Relaxed structures from a DFT study of these cases:
- an O vacancy with added F near the interface of amorphous HfO2 on amorphous InGaZnO4
- an O vacancy near the interface of amorphous HfO2 on amorphous InGaZnO4

They can include metastable forms and reference structures, such as a clean host or a free molecule. Learned potentials proposed many of the starting structures, and made any amorphous part.

A periodic cell (FGa20Hf40In20O159Zn20, charge +1), relaxed in r2SCAN:
260
Lattice="11 0 0 0 11 0 0 0 26.3517" pbc="T T T"
O 7.873 1.043 0.059
O 6.059 8.399 0.099
In 1.731 9.32 0.231
O 4.38 5.71 0.442
O 5.189 0.087 0.464
Ga 0.879 4.348 0.719
O 3.445 8.274 0.675
In 9.528 2.171 0.892
O 10.383 5.601 0.884
Zn 5.25 2.022 0.996
O 0.225 7.97 1.12
O 7.633 9.779 1.535
Zn 7.002 7.518 1.585
O 7.198 5.441 1.683
In 4.853 9.576 1.827
O 0.762 10.306 1.848
In 1.899 1.055 1.909
In 9.711 9.583 1.854
O 0.776 2.86 1.991
O 1.855 5.383 1.983
Zn 7.28 0.598 2.076
O 3.677 2.166 2.194
Ga 9.009 5.519 2.242
In 3.649 6.616 2.21
O 8.807 7.469 2.299
O 6.637 2.427 2.364
Ga 0.669 6.786 2.477
O 9.271 0.857 2.636
O 9.236 3.668 2.647
O 5.382 7.755 2.772
O 3.22 10.463 2.834
Zn 2.957 3.788 2.881
Zn 6.196 4.22 2.86
O 2 7.839 3.147
O 5.862 10.867 3.41
O 4.528 4.893 3.456
O 10.477 5.942 3.64
Ga 1.634 9.633 3.576
Zn 4.253 0.958 3.713
In 0.121 3.859 3.794
Zn 8.153 2.465 3.855
O 10.359 9.311 3.922
O 1.244 0.644 4.092
O 7.704 5.988 4.516
In 9.148 7.624 4.503
In 10.21 0.397 4.584
O 2.017 4.017 4.58
In 5.833 7.184 4.728
O 3.722 6.847 4.948
Ga 6.854 10.391 4.854
O 7.314 8.662 4.99
O 6.798 3.262 5.069
O 8.19 0.688 5.23
O 10.203 2.644 5.188
O 3.767 1.756 5.395
O 2.108 9.47 5.439
In 3.687 4.821 5.523
Ga 7.299 4.819 5.883
In 2.05 0.655 6.083
Zn 5.448 2.178 6.092
Ga 3.047 8.043 6.118
O 6.006 0.11 6.35
O 5.68 5.623 6.312
O 9.954 7.548 6.449
O 10.995 10.761 6.482
O 4.783 8.515 6.735
Zn 0.432 8.823 6.729
Ga 10.631 3.068 6.931
Ga 7.75 0.991 7.088
O 0.113 4.783 7.355
O 8.377 4.899 7.385
O 1.856 7.463 7.38
O 3.321 4.509 7.545
Ga 9.801 6.111 7.529
Ga 4.91 10.176 7.506
O 0.999 1.945 7.613
Zn 5.635 7.011 7.689
O 3.186 10.806 7.73
O 9.2 2.173 7.766
O 6.469 2.25 7.754
Zn 1.773 5.633 8.008
O 8.489 10.604 8.059
In 10.425 0.401 8.414
O 7.269 7.283 8.664
O 0.653 9.568 8.826
In 7.822 3.488 8.94
O 5.789 10.443 9.083
Zn 1.991 2.345 9.172
Ga 4.248 4.568 9.203
O 4.573 6.496 9.22
O 10.371 6.664 9.258
In 7.611 9.207 9.26
Ga 2.412 10.078 9.258
Zn 5.515 1.444 9.455
O 3.892 2.729 9.584
O 6.102 4.471 9.971
O 2.475 5.465 10.024
Ga 10.98 8.314 10.011
O 3.668 8.98 10.017
O 2.099 0.534 10.306
O 7.229 1.995 10.334
O 10.172 0.85 10.417
O 9.277 3.898 10.431
In 6.364 6.583 10.509
Ga 3.229 7.198 10.489
O 9.339 8.945 10.564
Ga 9.731 5.651 10.666
O 1.252 2.908 10.938
O 1.452 7.915 11.071
O 6.532 8.753 11.068
Ga 4.997 9.887 11.087
O 5.011 0.736 11.282
In 8.465 0.801 11.467
Ga 1.817 4.565 11.536
O 8.236 6.286 11.508
Zn 0.67 0.39 11.631
In 3.324 1.866 11.589
Zn 6.595 3.166 11.776
O 0.122 5.324 11.849
O 4.576 6.748 11.86
In 10.33 3.251 12.193
O 3.468 3.94 12.176
In 8.684 8.211 12.435
O 0.152 9.804 12.597
O 4.371 9.48 12.804
F 8.093 10.255 12.845
Ga 4.477 5.247 12.891
O 7.519 1.83 13.003
Ga 1.061 8.223 12.956
O 10.594 1.431 13.111
O 6.154 4.444 13.13
O 2.471 0.932 13.252
O 2.042 6.589 13.428
O 10.409 7.384 13.392
Zn 5.576 8.216 13.485
O 1.088 3.779 13.579
Zn 7.808 5.627 13.616
O 7.264 7.492 13.72
O 9.441 4.467 13.857
Zn 10.247 10.604 14.028
Hf 0.228 5.63 14.129
Zn 3.274 10.278 14.122
Hf 1.318 2.012 14.505
O 4.265 5.505 14.723
O 1.851 8.796 14.679
Hf 7.198 1.054 14.809
O 5.463 2.261 15.185
Hf 2.978 7.107 15.27
O 4.718 8.169 15.311
O 8.809 10.887 15.287
Hf 5.65 4.242 15.444
O 0.532 0.239 15.485
O 7.367 5.134 15.57
O 1.637 5.612 15.825
O 5.91 10.791 15.779
O 8.24 2.359 15.854
O 2.724 2.522 15.868
O 10.916 2.713 15.902
O 10.178 5.962 15.872
O 3.184 10.706 16.018
Hf 9.162 4.233 16.171
Hf 9.855 1.094 16.568
Hf 4.389 1.193 16.608
Hf 1.283 9.712 16.722
Hf 5.809 8.979 16.811
O 7.489 7.986 16.941
O 2.365 7.846 17.122
O 10.76 8.226 17.114
O 5.4 4.343 17.374
Hf 0.558 6.383 17.431
Hf 1.718 3.336 17.516
O 10.857 4.309 17.635
O 10.441 10.582 17.795
O 8.292 4.63 17.936
O 5.054 7.396 17.944
O 5.809 1.474 18.04
Hf 6.733 6.099 18.208
Hf 9.014 8.728 18.152
O 9.294 1.946 18.312
O 3.434 2.283 18.277
O 2.204 10.28 18.352
O 5.031 9.94 18.499
O 7.91 10.379 18.514
O 2.082 5.135 18.552
O 0.986 1.993 18.712
Hf 3.506 8.496 19.038
Hf 5.199 3.213 19.171
O 8.102 7.187 19.241
Hf 9.803 3.748 19.301
O 10.563 6.129 19.304
Hf 6.287 0.249 19.744
Hf 9.668 0.388 19.658
Hf 2.523 0.832 19.728
O 5.825 5.293 19.747
O 1.636 7.774 19.692
O 9.965 9.005 19.959
O 6.817 2.494 20.171
O 4.532 1.264 20.377
Hf 1.362 5.768 20.376
O 8.602 4.752 20.52
O 0.512 0.169 20.628
O 2.973 9.921 20.62
O 0.383 4.043 20.724
O 4.238 7.592 20.669
O 9.673 2.183 20.768
O 4.143 3.821 20.797
O 8.087 0.151 20.899
Hf 9.244 6.643 20.936
Hf 0.767 9.121 21.064
O 2.249 2.008 21.404
O 5.969 9.911 21.434
Hf 4.658 5.712 21.613
O 0.141 7.022 21.748
Hf 7.52 3.529 21.754
Hf 0.356 2.245 21.888
O 7.913 7.814 21.867
O 2.527 5.919 21.987
Hf 4.111 2.329 22.333
O 6.504 5.192 22.3
Hf 4.17 9.215 22.267
Hf 7.888 9.767 22.391
O 2.071 8.675 22.607
O 10.072 9.551 22.561
O 4.015 0.216 22.84
O 6.147 2.41 22.879
O 8.949 5.614 22.855
O 5.084 7.378 23.094
O 4.143 4.286 23.219
O 8.7 2.889 23.271
O 0.597 0.816 23.453
O 0.397 3.402 23.528
Hf 1.524 6.951 23.463
Hf 7.243 6.716 23.568
O 8.507 0.107 24.004
O 7.249 8.756 24.111
O 3.258 2.113 24.299
Hf 9.686 4.414 24.363
Hf 10.389 10.415 24.376
O 3.953 9.258 24.511
O 6.114 0.297 24.561
Hf 7.298 1.986 24.589
O 0.084 6.018 24.602
O 2.948 6.335 24.706
Hf 4.118 0.235 24.871
O 5.887 5.832 24.89
O 0.605 8.623 24.885
Hf 1.197 2.057 25.009
Hf 4.004 4.344 25.189
O 8.485 6.336 25.259
Hf 4.577 7.414 25.327
O 8.243 3.59 25.635
O 5.573 3.056 25.725
Hf 7.265 10.019 25.789
O 10.784 0.801 25.92
O 10.748 3.34 25.931
Hf 10.152 7.272 25.877
O 9.295 9.247 25.906
O 2.261 3.686 26.012
O 2.377 0.388 26.111
Zn 6.869 4.838 26.239

A periodic cell (FGa20Hf40In20O159Zn20, charge +1), relaxed in r2SCAN:
260
Lattice="11 0 0 0 11 0 0 0 26.3517" pbc="T T T"
O 7.935 1.014 0.045
O 6.122 8.375 0.059
In 1.777 9.312 0.227
O 4.424 5.704 0.437
O 5.228 0.074 0.459
Ga 0.919 4.345 0.712
O 3.495 8.269 0.673
O 10.401 5.576 0.835
In 9.565 2.166 0.899
Zn 5.285 2.011 1.005
O 0.271 7.951 1.106
O 7.657 9.763 1.519
Zn 7.043 7.514 1.573
O 7.231 5.431 1.688
In 4.889 9.577 1.831
In 9.742 9.584 1.839
O 0.798 10.295 1.832
In 1.927 1.05 1.911
O 0.819 2.864 1.99
O 1.889 5.392 1.963
Zn 7.32 0.585 2.071
O 3.709 2.16 2.188
Ga 9.05 5.507 2.211
In 3.693 6.609 2.212
O 8.852 7.461 2.27
O 6.689 2.417 2.355
Ga 0.713 6.789 2.479
O 9.317 0.817 2.607
O 9.268 3.653 2.639
O 5.428 7.755 2.753
O 3.246 10.461 2.826
Zn 2.983 3.78 2.872
Zn 6.241 4.207 2.89
O 2.038 7.844 3.142
O 4.555 4.886 3.44
O 5.886 10.868 3.397
O 10.505 5.932 3.611
Ga 1.656 9.636 3.568
Zn 4.276 0.952 3.714
In 0.148 3.853 3.794
Zn 8.178 2.473 3.881
O 10.398 9.299 3.903
O 1.256 0.65 4.074
O 7.729 5.998 4.519
In 9.178 7.62 4.484
In 10.22 0.387 4.566
O 2.043 4.044 4.562
In 5.874 7.21 4.723
O 3.768 6.874 4.91
Ga 6.871 10.406 4.852
O 6.786 3.296 5.048
O 7.354 8.682 4.964
O 8.193 0.719 5.205
O 10.198 2.639 5.166
O 3.769 1.763 5.376
O 2.143 9.49 5.422
In 3.719 4.85 5.498
Ga 7.305 4.837 5.889
In 2.059 0.661 6.072
Zn 5.435 2.206 6.094
Ga 3.082 8.06 6.089
O 6 0.132 6.329
O 5.697 5.66 6.309
O 9.972 7.534 6.43
O 0.008 10.741 6.445
O 4.802 8.546 6.727
Zn 0.456 8.804 6.713
Ga 10.612 3.056 6.919
Ga 7.724 1.002 7.083
O 0.112 4.774 7.303
O 1.874 7.446 7.313
O 8.371 4.907 7.395
O 3.343 4.513 7.508
Ga 9.807 6.102 7.516
Ga 4.916 10.206 7.512
O 0.987 1.94 7.584
O 9.176 2.173 7.747
Zn 5.651 7.045 7.694
O 3.187 10.828 7.734
O 6.448 2.272 7.751
Zn 1.774 5.623 7.942
O 8.459 10.561 7.967
In 10.392 0.36 8.352
O 7.255 7.325 8.694
O 0.667 9.538 8.786
In 7.806 3.494 8.95
O 5.783 10.495 9.087
Zn 1.956 2.341 9.159
Ga 4.238 4.596 9.178
O 4.552 6.53 9.203
O 10.381 6.633 9.24
In 7.599 9.259 9.296
Ga 2.399 10.109 9.262
Zn 5.468 1.474 9.485
O 3.842 2.773 9.602
O 2.441 5.507 9.947
O 6.068 4.498 9.972
Ga 10.977 8.298 9.976
O 3.649 9.024 10.052
O 2.037 0.56 10.299
O 10.099 0.744 10.318
O 7.195 2.026 10.345
O 9.268 3.913 10.431
In 6.319 6.626 10.525
Ga 3.21 7.229 10.474
O 9.335 8.874 10.542
Ga 9.685 5.675 10.663
O 1.192 2.942 10.923
O 1.433 7.931 11.064
O 6.485 8.785 11.079
Ga 4.963 9.921 11.144
O 4.89 0.774 11.287
Ga 1.767 4.621 11.424
In 8.504 0.957 11.542
O 8.191 6.294 11.517
Zn 0.565 0.397 11.583
In 3.208 1.913 11.621
Zn 6.468 3.208 11.749
O 0.107 5.374 11.85
O 4.519 6.767 11.847
In 10.306 3.336 12.245
O 3.35 4 12.197
In 8.672 8.222 12.428
O 0.124 9.83 12.617
F 8.089 10.273 12.736
O 10.271 1.4 12.928
Ga 4.373 5.301 12.924
O 4.369 9.564 12.893
O 7.28 1.847 13.004
Ga 1.034 8.249 12.95
O 6.04 4.457 13.147
O 2.277 1.014 13.273
O 2.039 6.635 13.418
O 10.389 7.415 13.423
Zn 7.688 5.658 13.616
Zn 5.584 8.339 13.63
O 0.948 3.757 13.655
O 7.247 7.543 13.729
O 9.351 4.552 13.838
Zn 10.115 10.624 13.991
Hf 0.226 5.673 14.143
Zn 3.143 10.379 14.099
Hf 1.196 2.04 14.66
O 1.826 8.843 14.678
Hf 6.988 1.065 14.777
O 4.209 5.508 14.77
O 8.599 10.873 15.208
O 5.236 2.183 15.301
Hf 2.993 7.195 15.269
O 4.767 8.168 15.433
O 0.328 0.245 15.505
Hf 5.543 4.178 15.47
O 7.264 5.09 15.564
O 10.49 2.646 15.674
O 1.623 5.743 15.784
O 5.81 10.711 15.776
O 7.956 2.341 15.905
O 10.16 5.901 15.903
O 2.438 2.691 16.012
O 2.955 10.836 15.999
Hf 9.079 4.201 16.062
Hf 9.592 1.066 16.516
Hf 1.21 9.731 16.716
Hf 4.44 0.932 16.796
O 7.556 7.731 16.921
Hf 5.973 8.974 16.948
O 2.378 7.9 17.137
O 10.743 8.191 17.108
O 5.388 4.354 17.41
Hf 0.562 6.354 17.408
O 10.985 4.183 17.583
Hf 1.85 3.336 17.802
O 10.207 10.545 17.762
O 8.351 4.598 17.909
O 5.958 1.494 18.085
O 5.154 7.506 18.088
Hf 6.809 6.052 18.161
Hf 8.984 8.655 18.155
O 9.271 1.905 18.331
O 7.434 9.998 18.284
O 4.733 10.161 18.269
O 3.507 2.169 18.354
O 2.016 10.273 18.41
O 2.173 5.219 18.579
O 0.974 1.921 18.868
Hf 3.486 8.517 19.015
Hf 5.308 3.209 19.21
Hf 9.859 3.699 19.246
O 10.595 6.077 19.282
O 8.148 7.131 19.282
Hf 6.375 0.274 19.725
Hf 9.937 0.407 19.663
O 5.89 5.269 19.749
O 1.654 7.778 19.71
Hf 2.611 0.764 19.8
O 10.022 9.077 19.908
O 6.901 2.485 20.244
O 4.636 1.244 20.422
Hf 1.404 5.796 20.391
O 8.659 4.689 20.477
O 3.079 9.898 20.604
O 8.224 0.038 20.671
O 0.642 0.146 20.747
O 0.468 4.038 20.679
O 4.257 7.59 20.67
O 9.771 2.17 20.788
O 4.185 3.808 20.786
Hf 9.28 6.552 20.937
Hf 0.782 9.086 21.091
O 2.341 2.002 21.424
O 6.06 9.911 21.409
Hf 4.706 5.709 21.58
O 0.163 7.009 21.747
Hf 7.612 3.559 21.809
Hf 0.45 2.283 21.901
O 8.012 7.785 21.871
O 2.568 5.905 21.997
Hf 4.196 2.321 22.343
O 6.544 5.206 22.287
Hf 4.246 9.187 22.261
Hf 7.975 9.748 22.33
O 10.142 9.539 22.544
O 2.135 8.658 22.593
O 4.078 0.194 22.838
O 8.961 5.513 22.826
O 6.223 2.425 22.906
O 5.147 7.371 23.087
O 4.2 4.28 23.21
O 8.779 2.864 23.313
O 0.648 0.829 23.461
O 0.468 3.425 23.536
Hf 1.581 6.943 23.472
Hf 7.278 6.714 23.566
O 8.558 0.105 23.942
O 7.311 8.771 24.058
O 3.327 2.107 24.305
Hf 9.732 4.407 24.4
Hf 10.431 10.428 24.37
O 4.002 9.238 24.507
O 6.162 0.297 24.564
Hf 7.356 1.976 24.605
O 0.121 6.022 24.583
O 2.992 6.317 24.705
Hf 4.166 0.216 24.868
O 5.934 5.817 24.888
O 0.652 8.624 24.875
Hf 1.254 2.042 25.018
Hf 4.047 4.329 25.178
O 8.54 6.338 25.216
Hf 4.621 7.396 25.335
O 5.62 3.057 25.742
O 8.285 3.587 25.667
Hf 7.304 10.002 25.767
O 10.83 0.783 25.918
O 10.797 3.309 25.93
Hf 10.195 7.278 25.863
O 9.335 9.248 25.886
O 2.304 3.683 26.008
O 2.421 0.382 26.103
Zn 6.868 4.801 26.261

A periodic cell (FGa20Hf40In20O159Zn20, charge +2, net moment 1 μB), relaxed in r2SCAN:
260
Lattice="11 0 0 0 11 0 0 0 26.3517" pbc="T T T"
O 7.906 0.989 0.105
O 6.129 8.387 0.096
In 1.774 9.317 0.219
O 5.232 0.091 0.468
O 4.423 5.721 0.451
Ga 0.919 4.365 0.723
O 3.49 8.277 0.681
In 9.563 2.197 0.904
O 10.393 5.593 0.852
Zn 5.253 2.043 0.997
O 0.26 7.969 1.115
Zn 7.011 7.47 1.586
O 7.629 9.803 1.566
O 7.221 5.417 1.714
In 4.872 9.58 1.819
In 9.764 9.606 1.829
O 0.822 10.304 1.842
In 1.923 1.069 1.911
Zn 7.29 0.623 2.029
O 0.81 2.879 2.001
O 1.881 5.409 1.979
O 3.705 2.175 2.19
Ga 9.048 5.52 2.222
In 3.695 6.612 2.236
O 8.82 7.494 2.233
O 6.717 2.428 2.319
Ga 0.715 6.814 2.487
O 9.288 0.807 2.594
O 9.269 3.666 2.653
O 5.424 7.777 2.769
O 3.272 10.482 2.849
Zn 2.976 3.792 2.882
Zn 6.266 4.201 2.976
O 2.042 7.864 3.143
O 4.553 4.877 3.446
O 5.93 10.938 3.352
O 10.481 5.969 3.605
Ga 1.68 9.655 3.575
Zn 4.279 0.976 3.717
In 0.148 3.881 3.805
Zn 8.234 2.489 3.932
O 10.373 9.31 3.89
O 1.257 0.659 4.076
O 7.72 6.033 4.517
In 9.169 7.645 4.497
In 10.227 0.383 4.576
O 2.036 4.062 4.569
In 5.862 7.254 4.755
Ga 6.886 10.445 4.835
O 3.758 6.878 4.895
O 7.352 8.721 4.938
O 6.776 3.344 4.996
O 8.202 0.751 5.204
O 10.187 2.652 5.161
O 3.769 1.791 5.369
O 2.152 9.503 5.423
In 3.718 4.86 5.508
Ga 7.304 4.867 5.891
In 2.064 0.672 6.082
Zn 5.433 2.227 6.097
Ga 3.077 8.062 6.083
O 5.991 0.153 6.296
O 5.694 5.679 6.309
O 9.968 7.546 6.436
O 0.014 10.745 6.447
O 4.814 8.547 6.696
Zn 0.459 8.807 6.737
Ga 10.611 3.063 6.924
Ga 7.728 1.009 7.095
O 0.115 4.783 7.288
O 1.878 7.444 7.307
O 8.377 4.907 7.386
O 3.347 4.513 7.511
Ga 9.81 6.11 7.52
Ga 4.925 10.21 7.49
O 0.992 1.948 7.58
O 6.461 2.293 7.728
Zn 5.649 7.055 7.708
O 3.195 10.826 7.727
O 9.182 2.177 7.753
O 8.469 10.559 7.949
Zn 1.775 5.622 7.953
In 10.397 0.362 8.36
O 7.261 7.33 8.692
O 0.676 9.539 8.784
In 7.808 3.505 8.958
O 5.804 10.51 9.05
Zn 1.96 2.342 9.164
Ga 4.243 4.597 9.185
O 4.553 6.533 9.203
O 10.395 6.631 9.242
In 7.604 9.267 9.292
Ga 2.411 10.113 9.264
Zn 5.466 1.467 9.49
O 3.851 2.77 9.601
O 2.447 5.505 9.946
O 6.074 4.506 9.972
Ga 10.985 8.299 9.98
O 3.66 9.028 10.052
O 2.032 0.561 10.297
O 10.095 0.746 10.325
O 7.189 2.03 10.342
O 9.276 3.914 10.434
In 6.326 6.633 10.53
Ga 3.214 7.232 10.476
O 9.341 8.877 10.534
Ga 9.697 5.675 10.669
O 1.202 2.939 10.928
O 1.441 7.933 11.069
O 6.489 8.795 11.071
Ga 4.961 9.909 11.17
O 4.885 0.757 11.282
Ga 1.778 4.619 11.427
In 8.5 0.963 11.548
O 8.201 6.299 11.516
Zn 0.563 0.388 11.587
In 3.211 1.908 11.625
Zn 6.474 3.217 11.754
O 4.523 6.769 11.842
O 0.118 5.369 11.855
In 10.317 3.334 12.25
O 3.363 3.999 12.196
In 8.686 8.227 12.426
O 0.118 9.825 12.623
F 8.102 10.275 12.741
O 10.281 1.401 12.94
Ga 4.38 5.306 12.923
O 4.377 9.551 12.914
O 7.275 1.847 13.007
Ga 1.038 8.248 12.958
O 6.052 4.47 13.15
O 2.286 1 13.278
O 2.046 6.637 13.432
O 10.395 7.407 13.421
Zn 7.709 5.665 13.617
O 0.963 3.752 13.667
O 7.261 7.548 13.727
Zn 5.6 8.341 13.664
O 9.364 4.548 13.848
Zn 10.108 10.623 13.998
Hf 0.236 5.671 14.149
Zn 3.15 10.368 14.116
Hf 1.202 2.028 14.657
O 1.823 8.842 14.691
Hf 6.988 1.078 14.79
O 4.221 5.527 14.768
O 8.596 10.883 15.221
O 5.24 2.215 15.291
Hf 2.996 7.198 15.283
O 0.327 0.241 15.512
Hf 5.562 4.205 15.466
O 4.763 8.186 15.454
O 7.282 5.113 15.571
O 10.518 2.654 15.704
O 1.635 5.732 15.804
O 5.791 10.749 15.799
O 7.968 2.358 15.906
O 10.168 5.916 15.904
O 2.475 2.631 16.02
O 2.964 10.82 16.017
Hf 9.09 4.213 16.076
Hf 9.596 1.075 16.526
Hf 1.209 9.734 16.723
Hf 4.402 1 16.774
O 7.537 7.758 16.933
Hf 5.957 9.01 16.971
O 10.735 8.204 17.119
O 2.369 7.902 17.152
O 5.389 4.378 17.409
Hf 0.557 6.368 17.413
O 10.965 4.206 17.594
Hf 1.83 3.344 17.781
O 10.197 10.557 17.781
O 8.344 4.615 17.921
O 5.924 1.517 18.085
O 5.141 7.527 18.104
Hf 6.798 6.074 18.163
Hf 8.975 8.671 18.159
O 9.26 1.919 18.341
O 7.431 10.024 18.294
O 4.734 10.176 18.324
O 3.489 2.203 18.373
O 2.008 10.284 18.422
O 2.162 5.211 18.592
O 0.965 1.949 18.874
Hf 3.478 8.531 19.026
Hf 5.288 3.234 19.207
Hf 9.843 3.716 19.253
O 10.59 6.092 19.294
O 8.14 7.147 19.288
Hf 6.335 0.281 19.717
Hf 9.901 0.416 19.677
O 1.647 7.786 19.725
Hf 2.59 0.781 19.803
O 5.873 5.291 19.755
O 10.007 9.082 19.927
O 6.873 2.499 20.249
O 4.61 1.253 20.437
Hf 1.393 5.799 20.395
O 8.648 4.711 20.493
O 3.036 9.908 20.628
O 8.19 0.049 20.686
O 0.443 4.053 20.704
O 4.245 7.61 20.69
O 0.614 0.169 20.754
O 9.738 2.187 20.803
O 4.173 3.824 20.796
Hf 9.273 6.577 20.939
Hf 0.783 9.102 21.092
O 2.321 2.015 21.438
O 6.035 9.919 21.428
Hf 4.697 5.721 21.582
Hf 7.602 3.563 21.8
O 0.154 7.028 21.761
Hf 0.428 2.295 21.902
O 7.991 7.8 21.881
O 2.557 5.915 22.006
Hf 4.175 2.335 22.341
O 6.536 5.21 22.296
Hf 4.229 9.195 22.267
Hf 7.953 9.759 22.332
O 2.115 8.671 22.621
O 10.111 9.57 22.564
O 8.958 5.539 22.844
O 4.053 0.206 22.85
O 6.212 2.433 22.925
O 5.137 7.377 23.105
O 4.19 4.292 23.216
O 8.755 2.881 23.327
O 0.627 0.841 23.48
O 0.449 3.435 23.546
Hf 1.565 6.947 23.469
Hf 7.269 6.712 23.568
O 8.528 0.12 23.99
O 7.299 8.773 24.075
O 3.312 2.126 24.315
Hf 9.723 4.418 24.406
Hf 10.419 10.444 24.381
O 3.999 9.249 24.528
O 6.143 0.306 24.568
Hf 7.331 1.987 24.598
O 0.108 6.037 24.603
O 2.985 6.331 24.718
Hf 4.144 0.232 24.867
O 5.928 5.821 24.904
O 0.617 8.648 24.892
Hf 1.241 2.065 25.024
Hf 4.037 4.344 25.179
O 8.52 6.327 25.241
Hf 4.611 7.4 25.338
O 5.618 3.069 25.742
O 8.289 3.558 25.702
Hf 7.279 10.006 25.745
O 10.806 0.812 25.941
O 10.799 3.341 25.941
Hf 10.172 7.284 25.88
O 9.308 9.268 25.935
O 2.304 3.696 26.025
O 2.408 0.394 26.111
Zn 6.867 4.794 26.271
